Relaxed structures from a DFT study of W (Im-3m); in compression along [111]

They can include metastable forms, forms that only their symmetry keeps from distorting, and reference structures, such as a clean host or a free molecule. Many lattices were held, and may come from another functional.

The crystal (W), relaxed in r2SCAN with its compressive strain held at 0.8% and its other strains free:
{"group": "R-3m", "cell": {"a": 4.489, "c": 2.721}, "sites": [["W", "3a", 0, 0, 0]]}

The crystal (W), relaxed in r2SCAN with its compressive strain held at 2% and its other strains free:
{"group": "R-3m", "cell": {"a": 4.505, "c": 2.688}, "sites": [["W", "3a", 0, 0, 0]]}

The crystal (W), relaxed in r2SCAN with its compressive strain held at 4% and its other strains free:
{"group": "R-3m", "cell": {"a": 4.531, "c": 2.633}, "sites": [["W", "3a", 0, 0, 0]]}

The crystal (W), relaxed in r2SCAN with its compressive strain held at 6% and its other strains free:
{"group": "R-3m", "cell": {"a": 4.559, "c": 2.578}, "sites": [["W", "3a", 0, 0, 0]]}

The crystal (W), relaxed in r2SCAN with its compressive strain held at 8% and its other strains free:
{"group": "R-3m", "cell": {"a": 4.583, "c": 2.523}, "sites": [["W", "3a", 0, 0, 0]]}

The crystal (W), relaxed in r2SCAN with its compressive strain held at 10% and its other strains free:
{"group": "R-3m", "cell": {"a": 4.609, "c": 2.468}, "sites": [["W", "3a", 0, 0, 0]]}

The crystal (W), relaxed in r2SCAN with its compressive strain held at 12% and its other strains free:
{"group": "R-3m", "cell": {"a": 4.636, "c": 2.414}, "sites": [["W", "3a", 0, 0, 0]]}

The crystal (W), relaxed in r2SCAN with its compressive strain held at 14% and its other strains free:
{"group": "R-3m", "cell": {"a": 4.664, "c": 2.359}, "sites": [["W", "3a", 0, 0, 0]]}

The crystal (W), relaxed in r2SCAN with its compressive strain held at 16% and its other strains free:
{"group": "R-3m", "cell": {"a": 4.694, "c": 2.304}, "sites": [["W", "3a", 0, 0, 0]]}

The crystal (W), relaxed in r2SCAN with its compressive strain held at 18% and its other strains free:
{"group": "R-3m", "cell": {"a": 4.73, "c": 2.249}, "sites": [["W", "3a", 0, 0, 0]]}

The crystal (W), relaxed in r2SCAN with its compressive strain held at 20% and its other strains free:
{"group": "R-3m", "cell": {"a": 4.771, "c": 2.194}, "sites": [["W", "3a", 0, 0, 0]]}

The crystal (W), relaxed in r2SCAN with its compressive strain held at 22% and its other strains free:
{"group": "R-3m", "cell": {"a": 4.826, "c": 2.139}, "sites": [["W", "3a", 0, 0, 0]]}

The crystal (W), relaxed in r2SCAN with its compressive strain held at 24% and its other strains free:
{"group": "R-3m", "cell": {"a": 4.87, "c": 2.084}, "sites": [["W", "3a", 0, 0, 0]]}

The crystal (W), relaxed in r2SCAN with its compressive strain held at 26% and its other strains free:
{"group": "R-3m", "cell": {"a": 4.912, "c": 2.03}, "sites": [["W", "3a", 0, 0, 0]]}

The crystal (W), relaxed in r2SCAN with its compressive strain held at 28% and its other strains free:
{"group": "R-3m", "cell": {"a": 4.966, "c": 1.975}, "sites": [["W", "3a", 0, 0, 0]]}

The crystal (W), relaxed in r2SCAN with its compressive strain held at 30% and its other strains free:
{"group": "R-3m", "cell": {"a": 5.048, "c": 1.92}, "sites": [["W", "3a", 0, 0, 0]]}

The crystal (W), relaxed in PBEsol with its compressive strain held at 0.8% and its other strains free:
{"group": "R-3m", "cell": {"a": 4.471, "c": 2.709}, "sites": [["W", "3a", 0, 0, 0]]}

The crystal (W), relaxed in PBEsol with its compressive strain held at 2% and its other strains free:
{"group": "R-3m", "cell": {"a": 4.487, "c": 2.676}, "sites": [["W", "3a", 0, 0, 0]]}

The crystal (W), relaxed in PBEsol with its compressive strain held at 4% and its other strains free:
{"group": "R-3m", "cell": {"a": 4.514, "c": 2.622}, "sites": [["W", "3a", 0, 0, 0]]}

The crystal (W), relaxed in PBEsol with its compressive strain held at 6% and its other strains free:
{"group": "R-3m", "cell": {"a": 4.541, "c": 2.567}, "sites": [["W", "3a", 0, 0, 0]]}

The crystal (W), relaxed in PBEsol with its compressive strain held at 8% and its other strains free:
{"group": "R-3m", "cell": {"a": 4.568, "c": 2.513}, "sites": [["W", "3a", 0, 0, 0]]}

The crystal (W), relaxed in PBEsol with its compressive strain held at 10% and its other strains free:
{"group": "R-3m", "cell": {"a": 4.596, "c": 2.458}, "sites": [["W", "3a", 0, 0, 0]]}

The crystal (W), relaxed in PBEsol with its compressive strain held at 12% and its other strains free:
{"group": "R-3m", "cell": {"a": 4.624, "c": 2.403}, "sites": [["W", "3a", 0, 0, 0]]}

The crystal (W), relaxed in PBEsol with its compressive strain held at 14% and its other strains free:
{"group": "R-3m", "cell": {"a": 4.651, "c": 2.349}, "sites": [["W", "3a", 0, 0, 0]]}

The crystal (W), relaxed in PBEsol with its compressive strain held at 16% and its other strains free:
{"group": "R-3m", "cell": {"a": 4.683, "c": 2.294}, "sites": [["W", "3a", 0, 0, 0]]}

The crystal (W), relaxed in PBEsol with its compressive strain held at 18% and its other strains free:
{"group": "R-3m", "cell": {"a": 4.717, "c": 2.239}, "sites": [["W", "3a", 0, 0, 0]]}

The crystal (W), relaxed in PBEsol with its compressive strain held at 20% and its other strains free:
{"group": "R-3m", "cell": {"a": 4.759, "c": 2.185}, "sites": [["W", "3a", 0, 0, 0]]}

The crystal (W), relaxed in PBEsol with its compressive strain held at 22% and its other strains free:
{"group": "R-3m", "cell": {"a": 4.808, "c": 2.13}, "sites": [["W", "3a", 0, 0, 0]]}

The crystal (W), relaxed in PBEsol with its compressive strain held at 24% and its other strains free:
{"group": "R-3m", "cell": {"a": 4.848, "c": 2.076}, "sites": [["W", "3a", 0, 0, 0]]}

The crystal (W), relaxed in PBEsol with its compressive strain held at 26% and its other strains free:
{"group": "R-3m", "cell": {"a": 4.887, "c": 2.021}, "sites": [["W", "3a", 0, 0, 0]]}

The crystal (W), relaxed in PBEsol with its compressive strain held at 28% and its other strains free:
{"group": "R-3m", "cell": {"a": 4.943, "c": 1.966}, "sites": [["W", "3a", 0, 0, 0]]}

The crystal (W), relaxed in PBEsol with its compressive strain held at 30% and its other strains free:
{"group": "R-3m", "cell": {"a": 5.022, "c": 1.912}, "sites": [["W", "3a", 0, 0, 0]]}

The crystal (W), relaxed in RPBE with its compressive strain held at 0.8% and its other strains free:
{"group": "R-3m", "cell": {"a": 4.53, "c": 2.745}, "sites": [["W", "3a", 0, 0, 0]]}

The crystal (W), relaxed in RPBE with its compressive strain held at 2% and its other strains free:
{"group": "R-3m", "cell": {"a": 4.546, "c": 2.712}, "sites": [["W", "3a", 0, 0, 0]]}

The crystal (W), relaxed in RPBE with its compressive strain held at 4% and its other strains free:
{"group": "R-3m", "cell": {"a": 4.573, "c": 2.657}, "sites": [["W", "3a", 0, 0, 0]]}

The crystal (W), relaxed in RPBE with its compressive strain held at 6% and its other strains free:
{"group": "R-3m", "cell": {"a": 4.6, "c": 2.602}, "sites": [["W", "3a", 0, 0, 0]]}

The crystal (W), relaxed in RPBE with its compressive strain held at 8% and its other strains free:
{"group": "R-3m", "cell": {"a": 4.627, "c": 2.546}, "sites": [["W", "3a", 0, 0, 0]]}

The crystal (W), relaxed in RPBE with its compressive strain held at 10% and its other strains free:
{"group": "R-3m", "cell": {"a": 4.654, "c": 2.491}, "sites": [["W", "3a", 0, 0, 0]]}

The crystal (W), relaxed in RPBE with its compressive strain held at 12% and its other strains free:
{"group": "R-3m", "cell": {"a": 4.681, "c": 2.435}, "sites": [["W", "3a", 0, 0, 0]]}

The crystal (W), relaxed in RPBE with its compressive strain held at 14% and its other strains free:
{"group": "R-3m", "cell": {"a": 4.709, "c": 2.38}, "sites": [["W", "3a", 0, 0, 0]]}

The crystal (W), relaxed in RPBE with its compressive strain held at 16% and its other strains free:
{"group": "R-3m", "cell": {"a": 4.74, "c": 2.325}, "sites": [["W", "3a", 0, 0, 0]]}

The crystal (W), relaxed in RPBE with its compressive strain held at 18% and its other strains free:
{"group": "R-3m", "cell": {"a": 4.776, "c": 2.269}, "sites": [["W", "3a", 0, 0, 0]]}

The crystal (W), relaxed in RPBE with its compressive strain held at 20% and its other strains free:
{"group": "R-3m", "cell": {"a": 4.817, "c": 2.214}, "sites": [["W", "3a", 0, 0, 0]]}

The crystal (W), relaxed in RPBE with its compressive strain held at 22% and its other strains free:
{"group": "R-3m", "cell": {"a": 4.872, "c": 2.159}, "sites": [["W", "3a", 0, 0, 0]]}

The crystal (W), relaxed in RPBE with its compressive strain held at 24% and its other strains free:
{"group": "R-3m", "cell": {"a": 4.915, "c": 2.103}, "sites": [["W", "3a", 0, 0, 0]]}

The crystal (W), relaxed in RPBE with its compressive strain held at 26% and its other strains free:
{"group": "R-3m", "cell": {"a": 4.956, "c": 2.048}, "sites": [["W", "3a", 0, 0, 0]]}

The crystal (W), relaxed in RPBE with its compressive strain held at 28% and its other strains free:
{"group": "R-3m", "cell": {"a": 5.011, "c": 1.993}, "sites": [["W", "3a", 0, 0, 0]]}

The crystal (W), relaxed in RPBE with its compressive strain held at 30% and its other strains free:
{"group": "R-3m", "cell": {"a": 5.093, "c": 1.937}, "sites": [["W", "3a", 0, 0, 0]]}
